Relaxed point defects in MgHfO3 (I4/mcm)

Each is one defect in a periodic cell, named by the atoms that it adds and removes. Nearby atoms may have rearranged, and its site needn't be the most stable one. Unless it was free, the lattice is the bulk crystal's, which may come from another functional.

One Mg vacancy (Hf12Mg11O36, charge -2), loosely relaxed in r2SCAN:
59
Lattice="-2.7734 -8.3202 3.9745 -8.3202 2.7734 3.9745 -8.3202 -2.7734 -3.9745" pbc="T T T"
Mg -11.157 -2.993 -2.12
O -10.483 -5.253 -2.015
O -8.989 -2.736 -1.984
Mg -8.687 -5.911 -1.511
O -6.401 -3.704 -0.603
O -12.005 -3.648 -0.337
O -9.934 -7.192 -0.09
Hf -11.198 -5.664 -0.072
O -7.412 -6.385 -0.001
Hf -5.557 -5.518 0.039
Hf -2.824 -2.862 0.03
Hf -13.89 -2.714 -0.045
Hf -8.406 -2.741 -0.02
Hf -11.131 -10.948 0.075
O -13.01 -6.54 0.101
O -15.702 -1.741 0.129
O -12.976 -0.86 0.096
Hf -11.029 -0.041 0.061
O -7.09 -1.2 0.304
O -9.45 -4.528 0.414
O -3.785 -4.557 0.595
O -10.07 -1.806 0.626
O -4.424 -1.653 0.717
Mg -11.058 -3.317 1.644
Mg -6.004 -2.443 1.693
Mg -13.77 -5.418 1.8
Mg -8.159 -5.389 1.808
Mg -13.681 0.146 1.781
O -7.664 -8.637 1.944
O -16.64 -5.055 1.87
O -7.802 -3.317 1.936
O -5.699 0.676 1.921
O -11.664 -5.317 1.975
O -13.537 -3.286 1.995
O -13.734 -8.9 2.106
O -6.138 -5.487 2.067
O -11.719 0.129 2.092
Mg -5.572 -8.193 2.23
Mg -8.545 0.442 2.435
O -9.261 -6.552 3.204
O -14.713 -6.495 3.35
O -3.834 -6.544 3.414
O -9.906 1.716 3.366
O -9.379 -1.044 3.475
O -10.189 -3.724 3.615
O -6.502 -1.728 3.59
Hf -8.296 -8.237 3.944
Hf -11.004 -5.695 3.884
Hf -16.517 -5.554 3.943
Hf -8.333 -2.795 3.881
O -6.357 -7.539 4.029
Hf -5.636 -5.577 4.098
O -17.571 -7.293 4.221
O -12.045 -7.333 4.532
O -7.436 -4.626 4.587
O -12.79 -4.502 4.607
Mg -11.352 -3.392 5.571
O -10.382 -5.338 5.856
Mg -8.343 -5.634 6.226

One Hf vacancy (Hf11Mg12O36, charge -3, atomic moments summing to 0.9 μB), relaxed in r2SCAN:
59
Lattice="-2.7734 -8.3202 3.9745 -8.3202 2.7734 3.9745 -8.3202 -2.7734 -3.9745" pbc="T T T"
Mg -10.929 -3.267 -2.326
O -10.356 -5.342 -1.993
O -8.952 -2.851 -1.89
Mg -8.297 -4.937 -1.715
O -7.264 -1.033 -0.641
O -7.389 -6.487 -0.481
O -6.589 -3.825 -0.535
O -11.996 -3.72 -0.417
O -1.865 -1.106 -0.404
O -13.004 -0.907 -0.39
Hf -13.905 -2.821 -0.184
Hf -11.083 -5.651 -0.089
Hf -11.077 -0.044 -0.017
Hf -8.321 -2.621 0.125
O -9.385 -10.033 0.469
O -10.035 -7.304 0.533
O -14.883 -4.553 0.518
O -9.31 -4.527 0.527
O -10.113 -1.776 0.593
O -4.509 -1.769 0.604
O -3.967 -4.461 0.72
O -15.431 -1.725 0.661
Mg -11.053 -9.121 1.497
Mg -11.157 -3.253 1.626
Mg -14.022 -0.41 1.553
Mg -8.262 -5.951 1.693
Mg -5.467 -3.253 1.741
O -7.535 -8.102 1.899
O -11.76 -5.329 1.929
O -6.064 0.116 1.897
O -13.085 -8.494 1.98
O -6.255 -5.503 1.988
O -13.171 -2.952 2.024
O -7.469 -2.831 2.011
O -11.973 -0.056 1.953
Mg -13.801 -5.23 2.079
Mg -5.471 -7.956 2.363
O -14.907 -6.569 3.272
O -3.846 -6.635 3.414
O -9.296 -6.544 3.364
O -10.163 -3.622 3.447
O -4.557 -3.775 3.502
O -9.589 -1.356 3.651
Mg -8.298 2.51 3.738
Hf -11.208 -0.053 3.821
Hf -8.346 -8.334 3.945
Hf -11.084 -5.752 3.923
Hf -16.619 -5.581 3.939
Hf -8.198 -2.866 3.96
Hf -13.859 -2.802 3.951
Hf -5.526 -5.562 4.073
O -6.414 -7.44 4.278
O -12.278 -7.213 4.355
O -7.325 -4.638 4.538
O -12.807 -4.494 4.541
Mg -11.09 -3.347 5.675
O -10.406 -5.378 5.795
O -9.011 -3.034 5.965
Mg -8.42 -5.18 6.181

One interstitial O atom (Hf12Mg12O37, charge -2), relaxed in r2SCAN:
61
Lattice="-2.7734 -8.3202 3.9745 -8.3202 2.7734 3.9745 -8.3202 -2.7734 -3.9745" pbc="T T T"
Hf -8.261 -2.82 -3.841
O -8.451 -2.016 -1.876
Mg -8.448 -5.558 -1.705
Mg -5.074 -2.713 -1.623
Mg -10.682 -2.478 -1.556
O -12.105 -3.76 -0.565
O -6.519 -3.785 -0.547
O -9.321 -4.529 -0.116
Hf -11.191 -5.536 -0.004
Hf -8.181 -2.735 0.099
Hf -13.806 -2.606 0.139
Hf -2.698 -2.6 0.136
Hf -5.464 0.072 0.144
O -10.199 -7.445 0.382
O -10.076 -1.799 0.514
O -7.253 -0.933 0.489
O -12.818 -0.829 0.5
O -4.605 -1.781 0.611
O -15.661 -1.834 0.718
O -1.774 -0.868 0.675
Mg -8.584 0.09 1.655
O -11.867 -5.519 1.891
O -6.272 -5.493 1.873
O -8.457 -9.022 1.964
O -13.991 -8.874 1.997
O -2.287 -3.292 1.98
O -13.236 -3.228 2.01
O -7.612 -3.141 2.016
O -11.197 0.835 2.063
O -5.59 0.798 2.074
Mg -16.21 -8.29 2.211
Mg -14.02 -5.125 2.22
Mg -11.147 -2.505 2.155
Mg -10.555 -8.295 2.326
Mg -2.763 -5.387 2.309
Mg -5.644 -2.595 2.301
Mg -8.291 -5.153 2.469
O -15.202 -6.726 2.989
O -9.912 -3.912 3.134
O -9.435 -6.673 3.314
O -9.346 -0.96 3.31
O -15.513 -3.96 3.364
O -4.526 -3.926 3.363
O -12.226 -1.328 3.433
O -6.49 -7.484 3.538
O -17.692 -7.427 3.473
O -3.898 -6.713 3.464
O -11.895 -7.6 3.714
Hf -16.754 -5.656 3.902
Hf -5.62 -5.659 3.892
Hf -11.316 -5.465 3.894
Hf -8.391 -2.687 3.942
Hf -13.858 -7.876 3.982
Hf -13.784 -2.725 3.991
O -6.486 -1.778 4.097
O -13.37 -5.609 4.169
O -7.468 -4.683 4.313
O -12.01 -3.594 4.742
O -9.027 -2.565 5.829
O -11.343 -6.209 6.031
Mg -13.363 -5.452 6.191

One interstitial O atom (Hf12Mg12O37, charge -1, atomic moments summing to 0.9 μB), relaxed in r2SCAN:
61
Lattice="-2.7734 -8.3202 3.9745 -8.3202 2.7734 3.9745 -8.3202 -2.7734 -3.9745" pbc="T T T"
Hf -8.223 -2.779 -3.82
O -8.302 -2.007 -1.911
Mg -5.162 -2.778 -1.654
Mg -8.394 -5.46 -1.623
O -12.181 -3.852 -0.6
O -6.616 -3.849 -0.566
Hf -11.149 -5.527 0.037
O -9.281 -4.562 0.108
Hf -8.233 -2.704 0.085
Hf -2.644 -2.668 0.11
Hf -13.859 -2.651 0.151
O -10.187 -7.479 0.384
O -7.358 -0.844 0.423
O -12.868 -0.903 0.543
O -1.794 -0.853 0.465
O -15.687 -1.84 0.697
O -10.042 -1.69 0.706
O -4.527 -1.661 0.696
Mg -3.257 0.033 1.699
Mg -8.752 0.105 1.658
O -11.876 -5.483 1.919
O -6.297 -5.512 1.895
O -14.048 -8.993 1.973
O -8.403 -9.028 1.993
O -13.233 -3.208 2.017
O -2.173 -3.204 2.011
O -7.554 -3.055 2.004
O -5.443 0.742 2.042
O -11.052 0.765 1.998
Mg -16.183 -8.267 2.19
Mg -13.964 -5.136 2.229
Mg -10.67 -8.278 2.283
Mg -8.305 -5.08 2.331
Mg -11.174 -2.548 2.257
Mg -2.715 -5.338 2.424
Mg -5.557 -2.543 2.356
O -9.865 -3.926 3.135
O -15.001 -6.723 3.174
O -9.459 -6.638 3.261
O -4.454 -3.962 3.346
O -3.887 -6.717 3.423
O -15.538 -3.964 3.353
O -9.344 -1 3.374
O -17.599 -7.479 3.5
O -12.291 -1.284 3.464
O -12.037 -7.458 3.68
O -6.491 -7.51 3.667
Hf -5.622 -5.644 3.849
Hf -13.844 -8.316 3.949
Hf -16.685 -5.683 3.898
Hf -11.217 -5.461 3.903
Hf -8.351 -8.251 3.991
Hf -13.826 -2.777 4.002
Hf -8.344 -2.706 3.969
O -6.463 -1.818 4.181
O -7.433 -4.666 4.316
O -13.287 -4.967 4.358
O -11.86 -3.462 4.663
O -9.012 -2.665 5.86
O -11.266 -6.173 5.951
Mg -13.347 -5.576 6.332

One interstitial Mg atom (Hf12Mg13O36, charge +2), loosely relaxed in r2SCAN:
61
Lattice="-2.7734 -8.3202 3.9745 -8.3202 2.7734 3.9745 -8.3202 -2.7734 -3.9745" pbc="T T T"
Hf -8.289 -2.737 -3.844
O -10.293 -5.8 -1.952
O -9.071 -2.953 -1.969
Mg -8.342 -5.059 -1.682
Mg -11.137 -2.315 -1.74
Mg -5.619 -2.286 -1.747
O -6.685 -3.825 -0.762
O -12.23 -3.874 -0.75
O -12.745 -1.097 -0.745
O -7.237 -1.103 -0.721
Hf -8.257 -8.225 0.042
Hf -11.111 -5.423 0.025
Hf -13.862 -2.666 -0.003
Hf -8.346 -2.68 0.061
Hf -2.756 -2.941 0.167
O -14.744 -4.625 0.348
O -9.215 -4.601 0.348
O -4.533 -1.806 0.309
O -10.095 -7.363 0.354
O -15.72 -1.838 0.353
O -10.201 -1.849 0.408
O -13.18 -8.561 1.945
O -11.824 -5.837 1.874
O -5.967 -5.828 1.887
O -13.06 -2.786 1.889
O -7.772 -8.564 1.974
O -7.524 -3.013 1.952
O -6.4 -0.139 1.971
O -11.783 0.078 1.985
Mg -11.171 -7.99 2.102
Mg -13.852 -5.198 2.217
Mg -8.32 -5.052 2.238
Mg -10.992 -2.442 2.224
Mg -16.515 -7.779 2.305
Mg -5.518 -2.371 2.331
Mg -8.47 0.469 2.302
Mg -2.514 -4.998 2.476
Mg -6.099 -8.905 2.828
O -9.364 -6.615 3.247
O -9.902 -3.921 3.179
O -15.516 -3.832 3.236
O -14.962 -6.642 3.268
O -4.402 -3.872 3.305
O -9.473 -1.178 3.264
O -9.927 1.557 3.445
O -3.692 -6.512 3.512
Hf -11.031 -5.564 3.805
Hf -13.922 -2.649 3.805
O -12.885 -4.586 3.939
Hf -13.85 -8.253 4.001
Hf -5.556 -5.512 3.984
Hf -8.275 -2.723 3.997
Hf -8.493 -8.231 4.068
O -6.5 -7.472 4.276
O -17.521 -7.432 4.264
O -11.981 -7.441 4.276
O -7.382 -4.643 4.291
O -11.958 -2.007 4.474
Mg -12.529 -4.157 5.726
O -10.792 -5.496 5.852
O -8.973 -2.987 5.931

One interstitial Mg atom (Hf12Mg13O36, charge +1, atomic moments summing to 0.6 μB), relaxed in r2SCAN:
61
Lattice="-2.7734 -8.3202 3.9745 -8.3202 2.7734 3.9745 -8.3202 -2.7734 -3.9745" pbc="T T T"
Mg -11.009 -2.738 -2.302
O -10.384 -5.792 -1.911
O -8.964 -2.95 -1.93
Mg -8.467 -5.115 -1.775
O -6.541 -3.604 -0.836
O -12.014 -3.721 -0.633
Hf -5.771 -5.313 -0.273
O -1.909 -1.021 -0.079
O -7.409 -0.861 -0.148
Hf -11.08 -0.061 -0.076
Hf -13.838 -2.736 0.017
Hf -8.32 -2.685 0.031
Hf -11.085 -5.35 0.087
O -12.955 -0.898 0.093
Hf -2.842 -2.819 0.162
O -9.177 -4.605 0.363
O -10.023 -7.345 0.459
O -15.657 -1.892 0.529
O -4.585 -1.787 0.687
O -9.995 -1.68 0.698
Mg -4.206 -6.34 1.58
Mg -8.609 0.04 1.69
Mg -13.699 0.222 1.676
O -6.057 -5.483 1.816
O -13.715 -8.961 1.947
O -7.855 -8.792 1.91
O -11.784 -5.675 1.952
O -13.092 -3.016 1.971
O -7.552 -2.996 1.96
O -11.578 0.278 2.05
O -5.731 0.601 1.981
Mg -5.867 -8.756 2.322
Mg -16.446 -8.271 2.316
Mg -10.826 -7.703 2.307
Mg -13.77 -5.167 2.305
Mg -8.358 -5.048 2.28
Mg -5.55 -2.723 2.309
Mg -11.02 -2.458 2.356
Mg -2.447 -4.98 2.657
O -14.963 -6.703 3.196
O -9.892 -3.902 3.222
O -15.595 -3.797 3.197
O -9.386 -6.609 3.289
O -9.45 -1.102 3.344
O -3.768 -6.594 3.431
O -4.331 -3.944 3.398
O -6.467 -7.449 3.822
Hf -16.566 -5.537 3.896
Hf -8.304 2.647 3.933
Hf -8.337 -8.276 4.032
O -17.622 -7.406 3.985
O -12.113 -7.379 3.962
Hf -5.621 -5.575 3.971
Hf -11.095 -5.478 4.018
Hf -8.315 -2.706 4.01
O -13.122 -4.764 4.236
O -6.377 -1.884 4.17
O -7.424 -4.681 4.326
O -12.11 -1.929 4.265
O -8.981 -2.782 5.908
O -10.895 -6.235 5.959

One interstitial Hf atom (Hf13Mg12O36, charge +4), loosely relaxed in r2SCAN:
61
Lattice="-2.7734 -8.3202 3.9745 -8.3202 2.7734 3.9745 -8.3202 -2.7734 -3.9745" pbc="T T T"
O -7.448 -2.964 -1.857
O -12.234 -4.014 -0.664
O -9.212 -4.603 -0.498
Hf -10.91 -5.485 0.105
Hf -8.297 -2.87 0.067
O -7.44 -0.843 0.142
Hf -16.458 -0.176 0.12
Hf -13.782 -2.778 0.162
O -15.666 -2.109 0.208
O -10.109 -7.37 0.287
O -12.906 -6.549 0.31
O -12.997 -0.96 0.412
O -1.779 -1.028 0.425
O -11.899 -9.445 0.498
O -7.295 -6.511 0.5
O -9.986 -1.65 0.503
O -4.641 -1.672 0.663
O -6.494 -3.805 0.846
Mg -9 0.096 1.605
Mg -6.43 -1.023 1.695
Mg -3.288 -0.181 1.662
O -5.493 0.646 1.799
O -8.347 -9.08 1.856
O -16.836 -4.806 1.935
O -11.055 0.67 1.891
O -14.251 -9.186 2.02
Mg -10.868 -8.332 1.979
O -11.364 -4.807 1.984
O -14.117 -3.441 2.047
O -2.938 -3.442 1.967
Mg -7.979 -5.295 2.083
O -4.828 -5.345 2.125
O -8.757 -3.432 2.059
Mg -16.308 -2.836 2.063
Mg -13.699 -0.031 2.107
Mg -13.416 -5.536 2.264
Mg -2.352 -5.513 2.322
Hf -4.985 -3.246 2.26
Mg -10.658 -2.677 2.279
O -9.34 -6.514 3.129
O -17.754 -7.247 3.241
O -14.976 -6.684 3.155
O -12.179 -7.305 3.35
O -6.472 -2.005 3.282
O -12.42 -1.487 3.291
O -9.494 -1.151 3.298
O -6.343 -7.414 3.366
Hf -8.215 -8.089 3.585
Hf -13.936 -8.367 3.854
Hf -16.541 -5.553 3.888
Hf -11.032 -0.014 3.929
Hf -11.011 -5.511 3.97
Hf -8.299 -2.855 4.009
O -7.313 -4.697 4.136
Hf -13.772 -2.909 4.089
Hf -5.354 -5.741 4.174
O -12.948 -4.745 4.247
O -10.206 -3.697 4.416
O -11.36 -6.191 5.94
Mg -13.395 -5.691 6.064
Mg -7.989 -5.597 6.101

One interstitial Hf atom (Hf13Mg12O36, charge +3, atomic moments summing to 0.9 μB), relaxed in r2SCAN:
61
Lattice="-2.7734 -8.3202 3.9745 -8.3202 2.7734 3.9745 -8.3202 -2.7734 -3.9745" pbc="T T T"
O -10.34 -5.351 -2.011
O -9.11 -2.52 -2.012
Mg -5.471 -2.385 -1.901
O -12.134 -3.719 -0.474
O -6.507 -3.632 -0.536
O -12.906 -0.757 -0.472
O -7.452 -6.498 -0.38
O -7.38 -0.937 -0.376
O -1.88 -0.936 -0.339
Hf -8.391 -2.789 -0.177
Hf -11.073 -5.602 -0.083
Hf -5.552 -0.033 0.026
Hf -13.833 -2.383 0.213
O -3.756 -4.558 0.612
O -14.874 -4.396 0.612
O -9.477 -4.39 0.634
O -9.509 -9.924 0.662
O -9.924 -7.167 0.665
O -4.599 -1.885 0.724
O -15.635 -1.658 0.698
O -9.917 -1.652 0.698
Hf -5.555 -3.808 1.269
Mg -11.064 -8.715 1.616
Mg -8.394 -5.948 1.619
Mg -13.86 -6.014 1.706
Mg -16.643 -3.231 1.654
Mg -10.969 -3.249 1.702
Mg -2.726 -0.466 1.697
Mg -8.295 -0.416 1.69
O -13.088 -8.068 1.964
O -6.351 -5.558 2.05
O -17.325 -5.379 1.952
O -11.81 -5.386 1.964
O -7.312 -2.712 2.026
O -12.936 -2.642 1.995
O -11.739 0.204 2.005
O -7.647 -8.511 2.073
O -6.219 0.063 2.114
Mg -5.547 -1.771 2.79
O -4.687 -3.635 3.337
O -9.163 -6.499 3.621
O -14.713 -6.4 3.63
O -3.677 -6.442 3.579
O -10.085 -3.766 3.565
O -9.166 -0.973 3.552
Hf -13.796 -3.281 3.685
Hf -13.783 -8.347 3.922
Hf -11.055 -5.672 3.898
Hf -16.641 -5.632 3.874
Hf -8.274 -2.894 3.946
Hf -10.966 -0.117 3.899
Hf -5.55 -5.711 3.995
O -6.629 -7.281 4.685
O -12.146 -7.242 4.661
O -12.652 -4.547 4.724
O -7.127 -4.438 4.688
Mg -8.299 -5.889 5.639
Mg -11.043 -3.305 5.648
Mg -13.85 -6.057 5.723
O -10.31 -5.368 5.963
Hf -11.099 -5.592 7.866

O in place of one Mg atom (Hf12Mg11O37, charge +2), loosely relaxed in r2SCAN:
60
Lattice="-2.7734 -8.3202 3.9745 -8.3202 2.7734 3.9745 -8.3202 -2.7734 -3.9745" pbc="T T T"
O -8.976 -2.905 -1.947
Mg -8.224 -5.113 -1.734
Mg -5.454 -2.43 -1.687
Mg -11.151 -2.443 -1.63
O -12.331 -3.916 -0.782
O -6.666 -3.869 -0.689
O -12.772 -1.19 -0.749
Hf -11.067 -5.563 -0.183
Hf -8.354 -8.279 0.011
O -10.098 -7.305 -0.044
Hf -2.777 -2.705 0.045
Hf -11.052 -11.022 0.097
Hf -5.519 -5.527 0.057
Hf -8.405 -2.812 0.119
Hf -13.785 -2.772 0.21
O -7.189 -0.997 0.237
Hf -11.144 0.04 0.162
O -14.795 -4.611 0.343
O -15.668 -1.891 0.321
O -10.244 -1.872 0.296
O -4.614 -1.831 0.321
O -9.294 -4.63 0.412
O -6.67 -0.474 1.561
O -11.93 -7.516 1.802
O -13.236 -8.105 1.948
O -12.026 -6.012 1.915
O -6.288 -5.833 1.939
O -1.974 -2.775 1.906
O -7.571 -8.554 1.98
O -7.608 -3.12 2.01
O -13.045 -3.009 2.004
O -11.874 -0.264 2.004
Mg -5.289 -7.97 2.167
Mg -2.713 -5.297 2.199
Mg -5.584 -2.361 2.201
Mg -8.372 -5.098 2.293
Mg -14.017 -5.206 2.359
Mg -11.058 -2.4 2.414
Mg -8.453 0.423 2.355
O -4.438 -3.881 3.121
O -3.874 -6.707 3.239
O -15.473 -3.918 3.238
O -15.064 -6.721 3.332
O -9.295 -6.617 3.336
O -10.016 -3.981 3.284
O -9.472 -1.18 3.274
O -9.942 1.632 3.337
Hf -5.539 -5.45 3.821
Hf -8.096 -8.144 3.861
Hf -8.322 -2.763 3.993
Hf -11.011 -5.694 4.058
O -7.359 -4.652 4.299
O -12.889 -4.636 4.266
O -6.347 -7.36 4.449
O -11.983 -1.879 4.365
O -17.575 -7.383 4.48
O -12.226 -7.319 4.604
O -9.007 -3.1 5.912
O -10.321 -5.792 5.961
Mg -8.251 -5.137 6.199

O in place of one Mg atom (Hf12Mg11O37, charge -2), relaxed in r2SCAN:
60
Lattice="-2.7734 -8.3202 3.9745 -8.3202 2.7734 3.9745 -8.3202 -2.7734 -3.9745" pbc="T T T"
Mg -11.026 -3.2 -2.278
O -10.273 -5.324 -2.002
O -8.896 -2.876 -1.931
Mg -8.192 -5.02 -1.827
O -6.596 -3.784 -0.705
O -12.051 -3.712 -0.508
O -1.744 -0.998 -0.313
Hf -11.084 -5.68 -0.08
Hf -11.117 -10.996 0.01
Hf -5.523 -5.457 0.041
Hf -11.017 0.004 0.008
Hf -13.767 -2.663 0.056
Hf -8.34 -2.683 0.1
O -12.957 -0.815 0.06
O -9.875 -7.146 0.325
O -14.747 -4.563 0.262
O -7.285 -0.998 0.327
O -15.656 -1.776 0.361
O -9.427 -4.419 0.644
O -10.094 -1.758 0.607
O -4.409 -1.696 0.743
Mg -11.041 -3.294 1.663
Mg -13.669 0.233 1.694
O -7.845 -8.744 1.935
O -12.935 -8.149 1.949
O -6.305 -5.506 1.917
O -11.82 -5.388 1.906
O -14.004 -9.205 2.02
O -13.105 -2.964 2.006
Mg -8.096 0.119 1.995
O -5.916 0.563 2.004
O -7.588 -3.068 2.072
O -11.645 0.298 2.058
Mg -5.709 -8.562 2.176
Mg -13.872 -5.042 2.209
Mg -8.306 -5.096 2.303
Mg -5.571 -2.572 2.265
O -15.46 -3.828 3.196
O -3.811 -6.578 3.346
O -9.318 -6.576 3.351
O -14.798 -6.526 3.393
O -10.043 -3.844 3.443
O -4.51 -3.818 3.386
O -9.22 -0.992 3.405
O -6.446 -7.481 3.847
Hf -11.107 -5.705 3.835
Hf -8.318 -8.281 3.93
Hf -5.556 -5.596 3.919
Hf -16.652 -5.5 3.862
Hf -8.304 -2.734 4.019
Hf -11.002 -0.101 3.989
O -17.6 -7.337 4.149
O -7.403 -4.673 4.413
O -12.811 -4.503 4.453
O -12.025 -1.809 4.49
O -12.098 -7.292 4.61
Mg -11.111 -3.348 5.59
O -10.472 -5.457 5.858
O -9.074 -2.883 5.897
Mg -8.425 -5.557 6.165

O in place of one Mg atom (Hf12Mg11O37, charge -4), relaxed in r2SCAN:
60
Lattice="-2.7734 -8.3202 3.9745 -8.3202 2.7734 3.9745 -8.3202 -2.7734 -3.9745" pbc="T T T"
Mg -10.996 -2.928 -2.267
O -10.257 -5.389 -1.968
O -8.858 -2.893 -1.921
Mg -8.209 -4.982 -1.773
O -6.585 -3.765 -0.705
O -12.073 -3.701 -0.646
O -12.889 -6.564 -0.26
O -1.815 -0.98 -0.179
O -12.932 -0.804 -0.103
Hf -10.969 -5.608 -0.047
Hf -13.714 -2.686 0.022
Hf -2.767 -2.873 0.089
Hf -8.302 -2.673 0.089
O -14.711 -4.582 0.294
O -15.666 -1.81 0.334
O -7.401 -0.901 0.25
O -9.905 -7.173 0.358
O -9.271 -4.469 0.552
O -10.093 -1.784 0.576
O -4.541 -1.791 0.721
Mg -13.628 -5.834 1.668
Mg -13.644 0.081 1.659
O -11.685 -5.009 1.793
Mg -11.054 -3.108 1.833
O -13.819 -9.191 1.904
O -7.799 -8.766 1.909
O -6.274 -5.446 1.916
O -13.073 -2.656 1.977
O -5.946 0.506 1.972
O -7.571 -3.012 2.083
O -11.712 0.185 2.137
Mg -8.099 0.167 2.115
Mg -8.312 -5.063 2.342
Mg -5.544 -2.704 2.3
O -12.439 -7.167 2.631
O -14.903 -6.575 3.296
O -9.346 -6.585 3.342
O -3.775 -6.583 3.321
O -15.567 -3.75 3.305
O -9.963 -3.832 3.442
O -9.254 -0.998 3.454
Hf -11.295 -5.904 3.713
Hf -13.686 -8.314 3.795
O -6.502 -7.52 3.816
Hf -8.36 -8.328 3.886
Hf -2.763 -8.254 3.948
Hf -5.548 -5.739 3.912
Hf -16.643 -5.512 3.872
Hf -13.869 -2.773 3.946
Hf -8.319 -2.706 4.049
O -17.637 -7.346 4.256
O -7.342 -4.655 4.435
O -12.725 -4.489 4.419
O -12.035 -1.838 4.569
O -12.296 -7.204 5.046
Mg -11.093 -3.481 5.487
O -10.442 -5.521 5.887
O -9.091 -2.909 5.912
Mg -13.919 -6.099 6.062
Mg -8.366 -5.611 6.093

O in place of one Mg atom (Hf12Mg11O37, charge +3, atomic moments summing to 2.6 μB), relaxed in r2SCAN:
60
Lattice="-2.7734 -8.3202 3.9745 -8.3202 2.7734 3.9745 -8.3202 -2.7734 -3.9745" pbc="T T T"
O -10.365 -5.367 -2
O -9.043 -2.878 -1.976
Mg -8.263 -5.091 -1.872
Mg -5.695 -2.274 -1.788
O -6.785 -3.954 -0.712
O -12.107 -3.725 -0.553
O -12.824 -0.824 -0.607
O -6.94 -1.326 -0.442
Hf -11.204 -5.523 -0.099
Hf -5.614 -5.46 -0.079
Hf -8.331 -2.675 0.041
Hf -13.753 -2.531 -0.046
Hf -11.138 -10.931 0.071
O -14.688 -4.684 0.305
O -15.654 -1.731 0.324
O -9.745 -6.936 0.388
Hf -11.127 -0.117 0.388
O -9.455 -4.534 0.57
O -10.16 -1.87 0.629
O -4.36 -1.698 0.674
Mg -2.768 -0.496 1.655
O -6.459 -5.709 1.837
O -12.956 -8.335 1.949
O -11.718 -8.296 1.937
O -11.809 -5.389 1.925
Mg -11.129 -3.255 1.878
O -13.165 -2.93 1.945
O -7.585 -8.553 1.989
O -7.661 -3.002 2.006
O -6.233 -0.109 2.026
O -11.992 -0.066 2.126
Mg -5.558 -8.224 2.238
Mg -13.829 -5.019 2.166
Mg -5.709 -2.208 2.18
Mg -8.445 -5.178 2.256
Mg -8.327 0.428 2.475
O -15.482 -3.905 3.1
O -3.894 -6.544 3.248
O -9.34 -6.617 3.435
O -4.756 -3.643 3.405
O -14.612 -6.517 3.459
O -10.092 -3.892 3.534
O -9.988 1.667 3.47
Hf -5.713 -5.534 3.635
O -9.292 -1.048 3.555
Hf -11.138 -5.841 3.884
Hf -8.293 -8.26 3.993
Hf -16.535 -5.467 3.986
Hf -8.34 -2.769 3.983
Hf -11.122 -0.18 4.055
O -6.369 -7.383 4.28
O -7.424 -4.691 4.33
O -17.623 -7.243 4.356
O -13.044 -4.724 4.374
O -12.095 -1.946 4.528
O -12.099 -7.465 4.643
Mg -10.994 -3.352 5.595
O -10.512 -5.496 5.894
O -8.926 -3.094 5.985
Mg -8.47 -5.168 6.061

O in place of one Mg atom (Hf12Mg11O37, charge +1, atomic moments summing to 0.8 μB), loosely relaxed in r2SCAN:
60
Lattice="-2.7734 -8.3202 3.9745 -8.3202 2.7734 3.9745 -8.3202 -2.7734 -3.9745" pbc="T T T"
O -10.346 -5.391 -2.04
O -9.05 -2.892 -1.982
Mg -8.274 -5.073 -1.725
Mg -5.67 -2.316 -1.731
O -6.736 -3.952 -0.699
O -12.188 -3.799 -0.568
O -12.925 -0.954 -0.614
O -6.932 -1.308 -0.475
Hf -11.115 -10.971 0.029
Hf -8.257 -8.252 0.028
O -10.088 -7.343 0.031
Hf -11.111 -5.601 -0.005
Hf -13.946 -2.773 0.071
Hf -8.32 -2.675 0.083
Hf -11.108 0.019 0.291
O -14.788 -4.618 0.387
O -15.738 -1.801 0.386
O -9.387 -4.514 0.509
O -10.159 -1.791 0.521
O -4.357 -1.687 0.625
Mg -2.807 -0.518 1.699
Mg -11.094 -3.206 1.763
O -11.779 -8.704 1.896
O -6.397 -5.723 1.897
O -11.809 -5.419 1.923
O -7.574 -8.483 1.982
O -12.997 -8.36 1.961
O -7.569 -2.981 1.992
O -13.138 -2.942 1.983
O -6.253 -0.149 2.023
O -11.99 -0.046 2.043
Mg -5.48 -8.035 2.201
Mg -2.719 -5.318 2.26
Mg -13.892 -5.12 2.286
Mg -8.424 -5.072 2.293
Mg -5.557 -2.308 2.253
Mg -8.29 0.493 2.377
O -3.942 -6.656 3.227
O -15.493 -3.918 3.233
O -14.922 -6.707 3.292
O -9.956 -3.917 3.309
O -4.49 -3.855 3.286
O -9.351 -6.591 3.41
O -9.313 -1.018 3.385
O -10.011 1.697 3.416
Hf -5.683 -5.478 3.717
Hf -8.319 -8.224 4.007
Hf -11.099 -5.629 3.962
Hf -13.825 -2.716 3.957
Hf -8.353 -2.696 3.982
Hf -11.083 -0.111 3.965
O -17.534 -7.4 4.334
O -12.961 -4.622 4.33
O -7.396 -4.619 4.322
O -6.399 -7.345 4.4
O -12.051 -1.84 4.539
O -12.158 -7.337 4.581
O -9.018 -3.039 5.908
O -10.413 -5.713 5.964
Mg -8.394 -5.041 6.14
